Relaxed structures: InGaS3

One point defect at a time was put into InGaS3: S vacancy (site 1 of 3); S vacancy (site 2 of 3). The perfect cell has 30 atoms. Its lattice was held, and the atoms relaxed.

A neutral S vacancy (site 1 of 3) in InGaS3 (P61), 30-atom cell, relaxed in HSE06 (VASP):
29
Lattice="6.7839 0 0 -3.3919 5.875 0 0 0 18.1166" pbc="T T T"
In -0.831 1.532 0.03
S 0.945 5.509 0.251
Ga 3.986 3.954 1.995
S 5.454 2.209 2.376
In 0.869 5.827 2.85
S -1.657 5.798 3.028
S 2.132 3.716 3.324
Ga -1.384 5.774 5.359
S 4.251 0.24 5.513
In 2.142 3.987 5.95
S 0.916 1.762 6.223
S -2.172 3.922 6.349
Ga 1.193 1.891 8.527
S 2.02 3.993 8.697
In -2.294 3.984 9.063
S -0.973 1.818 9.339
S 2.393 0.216 9.441
Ga -0.922 2.046 11.652
S 4.465 3.818 11.809
In 2.36 0.044 12.166
S 4.898 0.095 12.437
S 1.146 2.209 12.566
Ga 4.743 0.082 14.778
S -0.898 5.682 14.847
In 1.341 1.997 15.241
S 2.601 4.165 15.572
S 5.593 2.027 15.668
S 1.613 1.732 17.86
Ga 2.522 3.896 18.006

A neutral S vacancy (site 1 of 3) in InGaS3 (P61), 30-atom cell, relaxed in PBEsol (VASP):
29
Lattice="6.6904 0 0 -3.3452 5.7941 0 0 0 17.9504" pbc="T T T"
In -0.826 1.528 0.025
S 0.886 5.43 0.22
Ga 3.93 3.91 1.988
S -1.264 2.198 2.389
In 0.844 5.76 2.82
S -1.689 5.783 2.99
S 2.059 3.613 3.285
Ga -1.385 5.699 5.317
S 4.194 0.295 5.477
In 2.094 3.935 5.901
S 0.819 1.73 6.167
S -2.119 3.805 6.275
Ga 1.167 1.858 8.459
S 1.949 3.978 8.631
In 4.427 3.917 8.976
S 2.431 0.208 9.334
S -0.989 1.72 9.255
Ga -0.903 2.011 11.558
S 4.352 3.755 11.71
In 2.344 0.041 12.045
S 4.887 0.034 12.321
S 1.176 2.242 12.431
Ga 4.697 0.081 14.656
S -0.893 5.554 14.715
In 1.34 1.977 15.095
S 2.654 4.121 15.43
S 5.495 2.067 15.503
S 1.628 1.672 17.707
Ga 2.508 3.847 17.844

A neutral S vacancy (site 1 of 3) in InGaS3 (P61), 30-atom cell, relaxed in r2SCAN (VASP):
29
Lattice="6.7639 0 0 -3.382 5.8577 0 0 0 18.0501" pbc="T T T"
In -0.834 1.546 0.033
S 0.931 5.489 0.241
Ga 3.974 3.952 1.987
S 5.452 2.22 2.393
In 0.859 5.818 2.845
S -1.68 5.81 3.009
S 2.113 3.686 3.306
Ga -1.396 5.757 5.337
S 4.225 0.261 5.514
In 2.123 3.974 5.934
S 0.872 1.747 6.194
S -2.159 3.885 6.315
Ga 1.175 1.876 8.492
S 1.988 3.984 8.683
In 4.471 3.961 9.03
S -0.983 1.776 9.303
S 2.407 0.213 9.39
Ga -0.914 2.033 11.615
S 4.438 3.793 11.783
In 2.363 0.041 12.114
S 4.914 0.069 12.384
S 1.161 2.228 12.507
Ga 4.745 0.081 14.723
S -0.885 5.646 14.802
In 1.352 1.995 15.183
S 2.638 4.165 15.507
S 5.571 2.045 15.595
S 1.624 1.731 17.809
Ga 2.534 3.896 17.936

A neutral S vacancy (site 2 of 3) in InGaS3 (P61), 30-atom cell, relaxed in HSE06 (VASP):
29
Lattice="6.7839 0 0 -3.3919 5.875 0 0 0 18.1166" pbc="T T T"
In 5.648 1.889 0.068
S 4.385 4.096 0.133
S 0.945 5.677 0.331
Ga 4.277 3.918 2.423
S -1.169 2.1 2.735
In 0.936 5.862 3.134
S 1.793 -0.001 3.155
S 2.216 3.699 3.27
Ga -1.681 5.582 5.49
S 0.673 5.799 5.725
In 2.647 4.143 5.884
S 1.167 1.905 6.185
Ga 1.298 1.944 8.43
S 2.228 4.025 8.634
S -0.896 1.884 9.255
S 2.409 0.193 9.397
In -2.291 3.971 9.434
Ga -0.883 1.951 11.579
S 4.512 3.742 11.942
In 2.365 0.059 12.111
S 4.887 0.009 12.269
S 1.163 2.201 12.445
Ga 4.658 0.078 14.603
S -0.976 5.668 14.757
In 1.169 1.911 15.164
S 2.419 4.109 15.312
S 5.486 1.976 15.442
Ga 2.179 4.003 17.626
S 1.335 1.904 17.821

A neutral S vacancy (site 2 of 3) in InGaS3 (P61), 30-atom cell, relaxed in PBEsol (VASP):
29
Lattice="6.6904 0 0 -3.3452 5.7941 0 0 0 17.9504" pbc="T T T"
In 5.587 1.877 0.061
S -2.316 4.113 0.124
S 0.881 5.606 0.312
Ga 4.229 3.883 2.406
S -1.088 2.094 2.725
In 4.269 0 3.095
S 1.732 0.07 3.127
S 2.16 3.602 3.221
Ga -1.661 5.51 5.453
S 0.674 5.781 5.694
In 2.606 4.076 5.835
S 1.08 1.895 6.118
Ga 1.247 1.917 8.364
S 2.119 4.017 8.582
S -0.941 1.787 9.157
S 2.415 0.175 9.285
In 4.397 3.902 9.347
Ga -0.878 1.902 11.481
S 4.39 3.659 11.86
In 2.338 0.034 11.992
S 1.517 5.724 12.146
S 1.179 2.21 12.31
Ga 4.613 0.062 14.472
S -0.967 5.524 14.634
In 1.175 1.88 15.016
S 2.473 4.05 15.168
S 5.394 1.997 15.282
Ga 2.172 3.952 17.476
S 1.373 1.836 17.673

A neutral S vacancy (site 2 of 3) in InGaS3 (P61), 30-atom cell, relaxed in r2SCAN (VASP):
29
Lattice="6.7639 0 0 -3.382 5.8577 0 0 0 18.0501" pbc="T T T"
In 5.644 1.894 0.066
S -2.37 4.118 0.128
S 0.931 5.664 0.321
Ga 4.271 3.917 2.416
S -1.142 2.112 2.744
S 1.772 0.024 3.148
In 0.933 5.852 3.121
S 2.206 3.673 3.25
Ga -1.674 5.569 5.483
S 0.675 5.813 5.727
In 2.638 4.127 5.873
S 1.12 1.902 6.154
Ga 1.266 1.937 8.399
S 2.173 4.024 8.632
S -0.926 1.848 9.204
S 2.403 0.187 9.344
In 4.456 3.952 9.396
Ga -0.886 1.932 11.529
S 4.478 3.708 11.914
In 2.359 0.044 12.062
S 1.51 5.834 12.208
S 1.164 2.205 12.382
Ga 4.662 0.068 14.54
S -0.96 5.626 14.716
In 1.182 1.903 15.105
S 2.453 4.099 15.248
S 5.469 1.981 15.373
Ga 2.191 4 17.561
S 1.362 1.895 17.772
